Relaxed structures from a DFT study of the reaction Si-C + H2O → Si-OH + H-C of one molecule with one Si-C bond in hydrogenated amorphous silicon carbonitride (SiCN:H) with 39% H (modelled as Si36N22C28H54)

They can include metastable forms, forms that only their symmetry keeps from distorting, and reference structures, such as a clean host or a free molecule. Many lattices were held, and may come from another functional. Learned potentials proposed many of the starting structures, and made any amorphous part.

A cell of the film with the gas or its products, at a minimum along the reaction's path (28 C, 56 H, 22 N, 1 O and 36 Si atoms), relaxed in r2SCAN+rVV10:
143
Lattice="11.2505 -0.0813 -0.3651 -0.0861 11.3931 0.3412 -0.3669 0.3356 11.7494" pbc="T T T"
Si 7.092 0.357 -0.139
H 9.234 2.799 0.026
C 9.51 3.862 0.045
H 6.165 1.491 0.141
Si 10.97 8.039 0.1
H 0.168 5.885 0.262
Si 4.005 6.314 0.318
Si 2.53 8.688 0.333
Si 5.427 8.992 0.354
H 9.265 9.6 0.441
N 9.47 8.634 0.668
N 0.995 9.273 0.845
Si 8.156 7.499 0.909
N 2.63 7.114 1.02
H 9.603 4.168 1.087
N -0.007 6.478 1.074
H 6.035 5.163 1.232
N 3.92 9.454 1.158
H 4.784 1.5 1.319
H 3.825 0.307 1.363
C 6.609 8.331 1.624
C 5.178 5.68 1.681
O 3.996 1.171 1.778
H 8.807 11.195 1.767
C 7.717 11.301 1.848
H 9.665 6.203 2.015
Si 1.354 6.692 2.118
H 7.649 0.774 2.164
H 4.603 4.923 2.234
N 8.735 6.556 2.259
Si 0.93 9.544 2.54
Si 5.744 7.07 2.825
H 9.333 9.337 2.768
Si 7.095 9.77 2.764
H -0.057 10.615 2.771
Si 3.951 9.283 2.948
H 11.003 4.588 2.986
N 0.543 7.952 3.092
H 2.059 1.116 3.244
N 2.133 5.668 3.236
H 4.125 2.996 3.376
N 2.41 9.909 3.373
H 9.676 1.037 3.528
H 9.395 4.174 3.567
H 1.777 4.789 3.608
N 4.214 7.631 3.565
C 8.648 9.207 3.624
C 5.457 10.191 3.635
H 5.297 11.276 3.604
C 10.46 4.18 3.841
Si 8.6 7.342 3.832
H 10.768 3.141 3.97
N 6.917 6.973 4.13
C 1.877 0.902 4.303
H 5.288 2.052 4.324
C 4.439 2.745 4.396
Si 3.062 6.587 4.412
C 9.352 0.627 4.49
H 0.874 1.269 4.543
H 8.293 0.881 4.631
H 6.068 4.913 4.566
H 5.512 9.901 4.694
Si 0.329 7.981 4.806
Si 9.537 10.168 4.923
Si 1.811 10.499 4.907
H 6.536 6.919 5.069
C 10.035 6.966 5.097
H 9.912 1.141 5.282
Si 3.002 1.975 5.269
Si 4.986 4.27 5.322
C 0.1 9.815 5.302
Si 10.537 5.185 5.412
N 1.916 7.482 5.373
N 1.914 3.273 5.537
N 3.652 5.405 5.552
H 0.998 2.921 5.806
H 8.291 4.536 6.103
Si 2.327 4.627 6.477
H 7.92 9.259 6.536
C 9.289 4.471 6.563
C 9 9.479 6.588
C 2.449 9.996 6.586
H 6.44 2.969 6.742
H 9.503 3.406 6.747
N 0.768 5.276 6.706
H 5.051 10.714 6.666
N 3.572 1.357 6.832
Si 9.91 7.834 6.824
C 5.613 3.662 6.982
Si 2.135 8.098 6.967
H 6.792 6.05 7.071
Si 0.644 10.005 7.12
H 0.693 5.976 7.449
Si 3.757 11.001 7.357
H 8.923 0.57 7.544
H 4.278 7.466 7.625
Si 4.251 2.686 7.812
C 0.445 8.242 7.786
H 6.434 8.347 7.942
C 3.049 4.14 8.124
Si 6.37 5.003 8.06
N 9.044 7.027 8.136
Si 9.316 10.561 8.072
Si 9.267 5.283 8.233
C 3.332 7.429 8.187
H 6.417 11.158 8.408
H 2.175 3.783 8.695
C -0.062 10.692 8.712
H 0.336 0.259 8.793
H 10.556 4.992 8.935
N 6.072 8.565 8.871
H 6.088 1.764 8.981
N 3.868 10.434 8.996
H 8.011 3.43 9.086
C 7.839 4.517 9.11
Si 3.611 5.695 9.055
N 5.347 5.815 9.199
C 5.032 1.857 9.261
Si 3.523 8.756 9.532
Si 0.468 8.987 9.501
C 8.438 9.791 9.526
Si 6.623 10.129 9.455
H 2.222 1.224 9.744
Si 8.878 7.939 9.653
Si 5.947 7.251 10.01
H 5 2.556 10.107
N 10.548 8.157 10.162
Si 4.256 11.623 10.209
N 1.994 8.974 10.35
H 8.952 10.276 10.361
C 2.751 0.854 10.637
H 7.782 1.252 10.714
H 1.884 5.435 10.846
C 2.983 5.424 10.808
Si 7.765 5.083 10.888
C 7.657 6.997 10.88
H 3.29 4.389 11.021
C 4.532 7.96 10.979
C 5.724 10.732 11.047
H 2.903 1.713 11.296
H 10.119 4.281 11.308
H 6.522 4.571 11.526
H 1.989 11.55 11.472

A cell of the film after the reaction (28 C, 56 H, 22 N, 1 O and 36 Si atoms), relaxed in r2SCAN+rVV10:
143
Lattice="11.2505 -0.0813 -0.3651 -0.0861 11.3931 0.3412 -0.3669 0.3356 11.7494" pbc="T T T"
Si 7.677 0.106 -0.031
H 9.266 2.826 0.047
C 9.537 3.89 0.069
Si 11.017 8.011 0.146
H 9.046 11.233 0.097
H 0.221 5.856 0.321
Si 4.059 6.313 0.385
Si 2.569 8.654 0.406
Si 5.546 8.944 0.452
H 9.358 9.603 0.5
N 9.525 8.62 0.705
H 3.819 10.857 0.678
N 1.039 9.248 0.908
Si 8.208 7.508 0.967
H 9.636 4.192 1.111
N 0.042 6.455 1.127
N 2.679 7.09 1.101
N 4.009 9.388 1.247
H 6.084 5.133 1.287
C 5.236 5.658 1.741
C 7.294 0.089 1.765
C 6.664 8.309 1.75
H 6.315 0.584 1.854
H 9.732 6.211 2.056
Si 1.391 6.669 2.182
H 8.003 0.694 2.34
H 4.649 4.904 2.285
N 8.798 6.553 2.299
Si 0.965 9.527 2.599
H 9.313 9.425 2.734
H -0.013 10.604 2.825
Si 5.804 7.034 2.906
Si 7.048 9.779 2.921
H 11.017 4.563 2.987
Si 3.982 9.233 3.044
N 0.589 7.933 3.151
H 2.176 1.078 3.27
N 2.155 5.645 3.308
H 4.257 2.966 3.417
N 2.45 9.881 3.434
H 9.809 1.042 3.593
H 9.41 4.142 3.564
N 4.257 7.577 3.615
C 8.688 9.262 3.631
H 1.797 4.768 3.683
C 10.472 4.162 3.843
Si 8.659 7.37 3.853
C 5.439 10.065 3.889
H 10.789 3.127 3.99
H 5.314 11.146 4.016
N 6.989 6.978 4.201
C 1.967 0.896 4.329
H 5.379 2.031 4.436
H 0.958 1.279 4.516
C 4.52 2.715 4.453
Si 3.108 6.565 4.463
C 9.473 0.635 4.554
H 8.427 0.933 4.704
H 6.136 4.888 4.65
Si 0.391 7.968 4.861
H 5.443 9.611 4.887
Si 9.604 10.167 4.948
Si 1.873 10.495 4.969
H 6.666 6.797 5.146
C 10.079 6.968 5.118
H 10.061 1.119 5.345
Si 3.063 1.977 5.327
C 0.163 9.803 5.346
Si 5.038 4.252 5.391
Si 10.544 5.175 5.409
N 1.988 7.488 5.435
N 1.967 3.273 5.563
N 3.705 5.388 5.589
H 1.043 2.921 5.806
H 8.298 4.526 6.116
Si 2.346 4.646 6.492
H 7.958 9.205 6.515
C 9.299 4.453 6.565
C 9.034 9.44 6.58
H 9.514 3.385 6.728
N 0.776 5.273 6.688
C 2.497 10.031 6.668
Si 9.956 7.81 6.849
N 3.612 1.405 6.905
H 6.444 2.937 6.868
Si 2.194 8.123 7.026
H 5.086 10.688 6.97
C 5.635 3.66 7.073
H 6.819 6.052 7.096
Si 0.68 9.985 7.164
H 0.708 5.997 7.411
Si 3.756 11.061 7.531
H 8.96 0.521 7.551
H 4.324 7.548 7.694
C 0.493 8.212 7.825
Si 4.227 2.771 7.91
H 6.258 8.45 7.961
C 3.048 4.248 8.146
Si 6.399 5.025 8.107
Si 9.345 10.506 8.062
Si 9.302 5.244 8.246
N 9.097 6.991 8.159
C 3.388 7.525 8.269
H 6.455 11.256 8.59
H 1.335 1.833 8.721
H 2.176 3.916 8.724
C -0.056 10.632 8.734
H 10.593 4.927 8.931
N 5.995 8.652 8.927
H 7.995 3.429 9.134
C 7.864 4.523 9.143
Si 3.639 5.773 9.094
H 0.194 11.602 9.14
N 5.38 5.863 9.227
N 3.686 10.645 9.241
H 5.657 1.503 9.352
C 4.672 1.958 9.486
Si 0.498 8.953 9.548
C 8.497 9.721 9.493
Si 6.716 10.13 9.517
Si 3.558 8.864 9.639
C 1.705 1.588 9.718
Si 8.93 7.899 9.673
Si 3.348 0.701 9.891
Si 5.964 7.29 10.049
N 10.589 8.109 10.209
H 0.946 1.055 10.297
H 1.879 2.526 10.261
H 4.748 2.678 10.31
H 9.006 10.196 10.337
N 2.007 8.95 10.434
C 3.032 5.455 10.848
Si 7.782 5.098 10.917
H 1.934 5.46 10.898
C 7.676 7.017 10.908
H 5.298 11.304 10.946
H 3.346 4.416 11.03
H 7.118 1.78 11.1
C 4.573 7.979 11.058
C 6.097 10.608 11.214
H 10.141 4.315 11.323
O 3.341 0.587 11.512
H 6.541 4.578 11.549

A cell of the film after the gas was taken out (28 C, 54 H, 22 N and 36 Si atoms), relaxed in r2SCAN+rVV10:
140
Lattice="11.2505 -0.0813 -0.3651 -0.0861 11.3931 0.3412 -0.3669 0.3356 11.7494" pbc="T T T"
Si 7.019 0.367 -0.116
H 9.222 2.796 0.011
C 9.498 3.859 0.024
Si 10.959 8.022 0.082
H 3.532 0.76 0.194
H 5.982 1.363 0.267
H 0.155 5.869 0.253
Si 4.001 6.3 0.3
Si 2.519 8.662 0.312
Si 5.422 8.974 0.332
H 9.254 9.585 0.416
N 9.462 8.622 0.649
N 0.987 9.253 0.824
Si 8.147 7.49 0.89
N 2.612 7.083 0.992
H 9.588 4.171 1.065
N -0.022 6.464 1.063
N 3.912 9.405 1.125
H 6.028 5.157 1.235
C 6.606 8.327 1.607
C 5.17 5.681 1.673
H 8.833 11.155 1.676
C 7.752 11.288 1.809
H 9.655 6.195 2.003
H 7.732 0.759 2.138
Si 1.344 6.68 2.101
H 4.591 4.932 2.232
N 8.724 6.549 2.244
Si 0.922 9.536 2.516
Si 7.098 9.778 2.727
H -0.07 10.604 2.745
Si 5.737 7.078 2.811
H 9.321 9.33 2.755
Si 3.939 9.297 2.9
H 10.999 4.575 2.963
N 0.539 7.945 3.075
H 2.021 1.097 3.22
N 2.132 5.666 3.224
H 4.171 2.966 3.335
N 2.4 9.912 3.348
H 5.28 11.34 3.356
H 9.684 1.028 3.51
H 9.389 4.17 3.54
C 5.432 10.264 3.532
H 1.775 4.796 3.614
N 4.213 7.653 3.551
C 8.634 9.202 3.612
C 10.453 4.173 3.817
Si 8.588 7.336 3.815
H 10.754 3.132 3.95
N 6.906 6.965 4.117
C 1.872 0.892 4.285
H 5.308 2.029 4.333
C 4.448 2.712 4.366
Si 3.066 6.596 4.391
C 9.355 0.622 4.473
H 0.87 1.258 4.536
H 6.079 4.882 4.544
H 8.298 0.883 4.61
H 5.462 10.126 4.623
Si 0.324 7.973 4.788
Si 9.532 10.162 4.907
Si 1.805 10.485 4.889
H 6.523 6.925 5.056
C 10.027 6.961 5.077
H 9.915 1.135 5.266
Si 3.001 1.966 5.25
Si 4.986 4.253 5.297
C 0.094 9.807 5.285
Si 10.53 5.179 5.388
N 1.915 7.479 5.356
N 1.923 3.275 5.497
N 3.66 5.4 5.521
H 1.002 2.93 5.756
H 8.289 4.52 6.082
Si 2.328 4.627 6.445
C 9.287 4.461 6.542
H 7.916 9.26 6.525
C 8.998 9.476 6.573
C 2.442 9.993 6.573
H 6.422 2.943 6.731
H 9.508 3.399 6.728
N 0.765 5.268 6.674
H 5.038 10.705 6.686
N 3.557 1.355 6.816
Si 9.901 7.827 6.804
C 5.598 3.642 6.965
H 6.787 6.028 7.034
Si 2.128 8.093 6.952
Si 0.636 9.996 7.105
H 0.69 5.962 7.422
Si 3.738 11.001 7.364
H 8.925 0.567 7.528
H 4.27 7.463 7.603
Si 4.23 2.681 7.807
C 0.436 8.231 7.766
H 6.404 8.366 7.919
Si 6.363 4.99 8.032
C 3.037 4.142 8.098
N 9.032 7.02 8.114
Si 9.317 10.557 8.058
Si 9.258 5.276 8.211
C 3.327 7.428 8.169
H 6.41 11.163 8.407
H 2.153 3.796 8.661
C -0.061 10.682 8.701
H 10.548 4.988 8.914
N 6.053 8.575 8.854
H 6.048 1.754 8.985
Si 3.606 5.692 9.033
N 3.82 10.454 9.011
H 8.006 3.421 9.064
C 7.831 4.507 9.085
H 0.265 11.637 9.126
N 5.342 5.812 9.165
C 4.992 1.853 9.269
Si 6.623 10.13 9.45
Si 3.514 8.752 9.52
Si 0.459 8.968 9.483
C 8.436 9.784 9.506
Si 8.869 7.93 9.632
Si 5.939 7.246 9.983
H 4.969 2.553 10.114
N 10.538 8.138 10.143
Si 4.244 11.616 10.244
N 1.981 8.945 10.331
H 8.948 10.266 10.346
H 2.485 1.707 10.422
H 7.628 1.385 10.731
H 1.893 5.392 10.834
C 2.991 5.404 10.788
C 2.868 0.808 10.929
Si 7.753 5.075 10.863
C 7.646 6.99 10.856
H 3.322 4.373 10.991
C 4.526 7.942 10.957
C 5.729 10.714 11.034
H 10.108 4.278 11.289
H 1.949 11.501 11.35
H 6.508 4.567 11.499

A cell of the film with the gas or its products, at a minimum along the reaction's path (28 C, 56 H, 22 N, 1 O and 36 Si atoms), relaxed in r2SCAN+rVV10:
143
Lattice="11.5693 0.2679 -0.4327 0.2692 11.4984 0.0281 -0.4302 0.0328 11.6362" pbc="T T T"
C 7.845 11.098 0.068
H 8.237 3.438 0.233
Si 8.782 1.026 0.264
N 4.928 3.03 0.347
C 5.352 6.949 0.302
H 0.365 3.503 0.519
H 0.456 5.406 0.55
C 0.153 2.458 0.732
H 11.385 8.493 0.672
H 3.532 9.782 0.658
C 7.979 2.633 0.94
Si 3.382 3.72 0.901
H 8.251 8.207 0.902
Si 3.644 6.831 1.036
H 4.754 10.863 1.027
Si 1.734 1.55 1.144
H 10.988 2.752 1.102
H 6.112 6.848 1.085
C 0.698 8.879 1.078
Si 0.32 10.708 1.146
C 5.021 0.298 1.191
C 10.136 0.332 1.504
Si 6.243 3.123 1.512
O 8.779 7.846 1.628
H 10.682 1.228 1.833
Si 6.944 11.063 1.773
N 1.752 11.46 1.797
H 8.55 2.885 1.853
H 6.4 4.552 1.893
C 3.329 5.237 1.919
H 9.174 8.619 2.065
C 2.872 2.445 2.226
H 4.025 8.956 2.267
H 11.52 6.9 2.376
H 4.244 5.086 2.518
C 3.431 8.052 2.452
Si 4.278 1.282 2.561
Si 1.617 8.466 2.663
N 6.244 9.812 2.804
N 7.757 0.398 2.92
N 5.687 2.247 2.932
H 6.796 8.979 3.015
Si 9.656 11.319 3.185
C 0.871 6.914 3.334
H 9.619 9.825 3.268
Si 2.079 5.502 3.385
Si 2.082 11.35 3.477
H 5.595 6.772 3.621
N 1.419 9.796 3.773
C 3.617 0.103 3.865
Si 2.053 2.676 3.864
N 1.106 4.126 3.865
Si 6.838 1.461 3.955
Si 4.262 7.335 3.999
N 1.005 1.28 4.093
H 7.317 3.634 4.199
Si 5.31 10.392 4.201
H 0.602 7.044 4.392
N 7.694 2.781 4.612
H 10.733 5.74 4.642
N 3.299 5.931 4.608
H 1.149 9.507 4.701
N 10.507 11.749 4.749
Si 11.344 1.603 4.859
N 10.466 3.104 4.873
H 5.412 4.428 4.932
C 5.877 0.395 5.122
C 4.712 8.815 5.13
Si -0.053 4.235 5.202
H 9.52 8.647 5.217
Si 4.129 1.079 5.424
C 3.194 2.788 5.399
Si 4.029 4.55 5.458
H 8.522 5.6 5.468
Si 8.924 3.152 5.747
H 3.834 9.113 5.723
H 5.477 8.475 5.846
H 8.318 9.784 5.847
H 6.479 0.232 6.024
C 9.303 9.341 6.036
H 1.503 10.156 6.188
Si 10.629 10.646 6.187
C 8.618 4.904 6.309
H 0.767 8.533 6.277
N 0.906 4.224 6.648
C 0.766 9.539 6.722
N 0.706 1.461 6.759
Si 1.874 2.793 6.833
H 1.458 5.073 6.784
N 3.782 0.302 6.914
H 7.677 4.931 6.873
H 9.413 5.276 6.965
H 9.24 8.754 6.959
H 4.472 10.872 6.973
N 8.5 2.126 7.141
N 4.036 4.955 7.138
H 7.543 2.478 7.295
H 4.142 5.93 7.401
H 5.468 2.92 7.938
H 7.141 11.032 7.921
C 10.603 11.518 7.875
Si 0.303 0.855 8.313
Si 4.286 3.747 8.348
H 2.863 8.664 8.266
Si 8.783 0.942 8.376
C 2.785 2.631 8.447
Si 1.642 9.521 8.37
Si 3.267 0.796 8.463
H 11.216 5.024 8.748
H 0.706 6.087 8.682
N 7.727 11.347 8.691
C 2.024 11.28 8.857
H 9.251 8.633 9.134
H 10.831 6.707 9.194
H 5.548 1.132 9.289
Si 10.882 10.369 9.399
N 0.158 2.181 9.492
C 0.072 5.716 9.492
H 4.614 4.42 9.619
N 0.594 8.902 9.638
C 4.642 0.719 9.738
H 6.635 9.287 9.819
C 9.38 9.378 9.934
Si 1.754 2.71 10.017
H 8.484 2.67 10.046
H 5.138 11.158 9.963
C 8.965 1.683 10.136
Si 7.752 10.248 10.068
Si 10.767 1.848 10.404
H 3.55 9.476 10.603
Si 1.88 11.281 10.687
H 9.643 8.809 10.832
N 1.973 4.087 11.08
Si 1.023 5.547 11.073
C 0.017 11.303 11.051
C 2.283 1.392 11.221
H 5.085 6.191 11.196
Si 1.342 8.533 11.2
H 6.579 11.671 11.231
C 2.73 9.743 11.28
Si 4.119 1.415 11.399
N 1.983 6.945 11.404
H 5.065 7.949 11.443

A cell of the film with the gas or its products, at a minimum along the reaction's path (28 C, 56 H, 22 N, 1 O and 36 Si atoms), relaxed in r2SCAN+rVV10:
143
Lattice="11.5693 0.2679 -0.4327 0.2692 11.4984 0.0281 -0.4302 0.0328 11.6362" pbc="T T T"
C 7.856 11.122 0.049
H 8.254 3.454 0.219
Si 8.799 1.037 0.251
N 4.945 3.04 0.331
C 5.35 6.948 0.26
H 0.384 3.509 0.503
H 0.449 5.412 0.504
H 3.546 9.789 0.638
C 0.169 2.465 0.714
H 11.394 8.511 0.65
C 7.998 2.649 0.928
Si 3.395 3.724 0.884
Si 3.652 6.836 1.015
H 6.123 6.997 1.034
H 4.769 10.87 1.01
Si 1.749 1.554 1.126
H 11.004 2.755 1.084
C 0.71 8.891 1.06
Si 0.331 10.721 1.129
C 5.036 0.304 1.173
C 10.152 0.343 1.49
Si 6.258 3.125 1.498
H 10.694 1.236 1.83
H 8.565 2.897 1.844
Si 6.961 11.062 1.753
N 1.768 11.464 1.779
H 6.417 4.562 1.88
C 3.338 5.242 1.901
C 2.886 2.449 2.208
H 4.037 8.96 2.249
H 11.559 6.886 2.296
C 3.44 8.057 2.431
Si 4.293 1.286 2.542
H 4.253 5.092 2.502
Si 1.629 8.475 2.642
H 9.114 7.122 2.841
N 6.268 9.813 2.786
N 7.773 0.408 2.898
N 5.699 2.257 2.916
H 7.737 6.425 2.863
H 6.863 9.011 3.021
O 8.188 7.251 3.091
H 9.619 9.812 3.229
Si 9.666 11.299 3.162
C 0.878 6.914 3.298
Si 2.09 5.503 3.365
Si 2.098 11.353 3.459
H 5.585 6.753 3.593
C 3.633 0.105 3.845
Si 2.064 2.678 3.844
N 1.113 4.128 3.841
N 1.435 9.798 3.757
Si 6.856 1.463 3.932
Si 4.268 7.341 3.979
N 1.019 1.282 4.076
Si 5.332 10.393 4.176
H 7.21 3.639 4.299
H 0.565 7.036 4.344
N 7.7 2.793 4.592
H 10.735 5.732 4.611
N 3.3 5.938 4.592
H 1.141 9.517 4.68
N 10.518 11.745 4.731
Si 11.354 1.598 4.839
N 10.475 3.101 4.849
H 5.415 4.445 4.905
C 5.892 0.399 5.101
C 4.736 8.814 5.108
Si -0.044 4.229 5.179
H 9.464 8.678 5.195
Si 4.144 1.079 5.404
C 3.205 2.793 5.38
Si 4.032 4.556 5.44
H 8.557 5.625 5.49
Si 8.935 3.155 5.727
H 3.869 9.109 5.718
H 5.515 8.468 5.806
H 8.31 9.808 5.903
H 6.495 0.24 6.003
C 9.299 9.354 6.04
H 1.509 10.152 6.168
Si 10.634 10.649 6.172
C 8.642 4.902 6.309
H 0.771 8.531 6.264
N 0.914 4.226 6.624
N 0.716 1.464 6.739
C 0.771 9.538 6.706
Si 1.884 2.795 6.813
H 1.465 5.076 6.756
N 3.796 0.307 6.895
H 7.7 4.928 6.873
H 9.439 5.243 6.98
H 9.271 8.747 6.951
H 4.498 10.882 6.958
N 8.514 2.125 7.119
N 4.048 4.96 7.118
H 7.549 2.458 7.257
H 4.163 5.934 7.382
H 5.479 2.922 7.912
H 7.183 11.017 7.898
C 10.615 11.524 7.86
Si 0.314 0.86 8.294
Si 4.299 3.748 8.325
H 2.869 8.666 8.251
Si 3.279 0.8 8.443
Si 8.795 0.949 8.363
C 2.796 2.636 8.426
Si 1.65 9.525 8.352
H 11.255 5.033 8.696
H 0.756 6.095 8.651
N 7.738 11.359 8.679
C 2.035 11.285 8.838
H 10.867 6.718 9.136
H 9.258 8.641 9.124
H 5.561 1.135 9.267
C 0.107 5.723 9.449
Si 10.891 10.377 9.384
N 0.171 2.19 9.472
H 4.63 4.421 9.597
N 0.604 8.908 9.622
C 4.654 0.727 9.719
H 6.641 9.304 9.802
C 9.388 9.389 9.922
H 5.151 11.167 9.947
Si 1.767 2.715 9.997
H 8.5 2.684 10.029
C 8.979 1.697 10.121
Si 7.759 10.259 10.061
Si 10.78 1.857 10.385
H 3.561 9.483 10.583
Si 1.893 11.287 10.668
H 9.648 8.824 10.822
Si 1.036 5.552 11.041
C 0.03 11.312 11.033
N 1.986 4.093 11.062
H 6.331 0.209 11.184
C 2.297 1.4 11.202
Si 1.353 8.541 11.182
H 5.119 6.112 11.258
H 5.014 7.881 11.28
C 2.742 9.749 11.261
Si 4.135 1.421 11.381
N 1.987 6.951 11.389

A cell of the film with the gas or its products, at a minimum along the reaction's path (28 C, 56 H, 22 N, 1 O and 36 Si atoms), relaxed in r2SCAN+rVV10:
143
Lattice="11.5693 0.2679 -0.4327 0.2692 11.4984 0.0281 -0.4302 0.0328 11.6362" pbc="T T T"
Si 4.574 1.364 -0.117
H 5.51 7.97 -0.008
H 8.141 3.247 0.227
Si 8.722 0.845 0.341
C 5.353 6.968 0.407
N 4.924 3.013 0.475
H 0.312 3.45 0.537
C 7.974 10.739 0.521
H 0.423 5.406 0.595
H 11.353 8.469 0.692
H 8.712 9.944 0.68
C 0.111 2.413 0.795
H 3.501 9.793 0.774
C 7.915 2.475 0.98
Si 3.38 3.698 1.01
Si 3.642 6.824 1.136
C 0.674 8.847 1.134
H 4.807 10.829 1.129
Si 1.715 1.533 1.23
H 10.964 2.73 1.181
H 6.114 6.805 1.177
Si 0.291 10.675 1.222
C 5.054 0.273 1.309
C 10.121 0.303 1.597
Si 6.244 3.063 1.637
H 8.553 2.749 1.841
H 10.646 1.218 1.895
N 1.721 11.44 1.87
H 6.477 4.488 1.992
C 3.336 5.225 2.013
Si 6.934 11.039 2.023
C 2.859 2.419 2.319
H 3.997 8.952 2.369
H 11.503 6.872 2.459
C 3.405 8.046 2.549
H 4.249 5.08 2.619
Si 4.266 1.254 2.673
Si 1.583 8.451 2.732
N 6.196 9.797 3.013
N 7.764 0.396 3.127
N 5.672 2.226 3.076
H 6.774 8.995 3.265
H 9.594 9.8 3.337
Si 9.662 11.285 3.294
C 0.854 6.895 3.408
Si 2.073 5.492 3.459
Si 2.042 11.339 3.554
H 5.565 6.799 3.754
N 1.365 9.785 3.834
N 1.103 4.117 3.922
Si 2.043 2.664 3.95
C 3.834 11.59 4.005
Si 6.816 1.435 4.12
Si 4.219 7.345 4.114
N 0.986 1.278 4.171
Si 5.236 10.383 4.367
H 0.593 7.023 4.468
H 10.728 5.74 4.674
N 3.268 5.928 4.699
H 1.158 9.489 4.776
N 10.539 11.728 4.837
Si 11.33 1.614 4.937
N 7.642 2.725 4.867
N 10.445 3.11 4.883
H 6.951 3.482 4.895
H 5.384 4.455 5.064
H 10.184 8.547 5.063
C 5.816 0.369 5.24
Si -0.068 4.23 5.238
C 4.624 8.807 5.28
H 8.5 5.635 5.422
Si 4.094 1.081 5.536
C 3.172 2.794 5.497
Si 3.986 4.559 5.567
H 8.705 9.269 5.708
Si 8.956 3.212 5.848
H 3.74 9.085 5.869
C 9.758 9.073 5.924
H 5.387 8.463 5.998
H 6.433 0.174 6.12
Si 10.799 10.591 6.21
C 8.63 4.995 6.3
H 1.025 8.582 6.323
H 1.742 10.217 6.292
N 0.867 4.224 6.705
N 0.695 1.475 6.84
H 1.4 5.084 6.848
H 9.822 8.393 6.782
C 0.986 9.583 6.778
Si 1.851 2.805 6.926
H 7.701 5.029 6.883
H 9.428 5.431 6.912
N 3.789 0.325 7.045
H 4.529 10.919 7.118
N 3.966 4.992 7.237
N 8.91 2.409 7.412
H 3.97 5.976 7.484
H 7.639 8.747 7.492
C 10.667 11.449 7.898
H 6.598 0.296 8.03
H 5.439 3.018 8.053
H 9.214 3.127 8.076
N 7.786 11.358 8.117
Si 8.86 0.932 8.339
Si 0.324 0.837 8.387
H 2.976 8.688 8.448
Si 4.234 3.801 8.462
Si 1.74 9.533 8.475
Si 3.299 0.828 8.596
C 2.756 2.65 8.553
Si 7.764 9.71 8.612
H 11.326 4.992 8.759
H 0.82 6.075 8.76
C 2.059 11.294 8.97
H 10.892 6.665 9.188
H 5.547 1.395 9.445
H 9.572 8.285 9.4
H 5.986 8.561 9.4
O 6.341 9.457 9.44
Si 10.886 10.311 9.394
C 0.15 5.687 9.534
N 0.13 2.139 9.598
C 9.291 9.324 9.623
H 4.527 4.495 9.733
N 0.638 8.874 9.688
C 4.715 0.805 9.847
H 5.363 11.283 10.009
H 8.359 2.483 10.119
Si 1.731 2.685 10.129
C 8.899 1.525 10.183
Si 10.714 1.769 10.486
H 8.985 9.323 10.674
H 3.574 9.499 10.732
Si 1.869 11.264 10.789
C -0.02 11.234 11.11
N 1.959 4.06 11.195
Si 1.033 5.529 11.154
C 2.287 1.369 11.324
H 5.071 6.258 11.251
Si 1.351 8.516 11.274
H 6.901 10.493 11.322
C 2.727 9.734 11.388
N 1.991 6.927 11.495
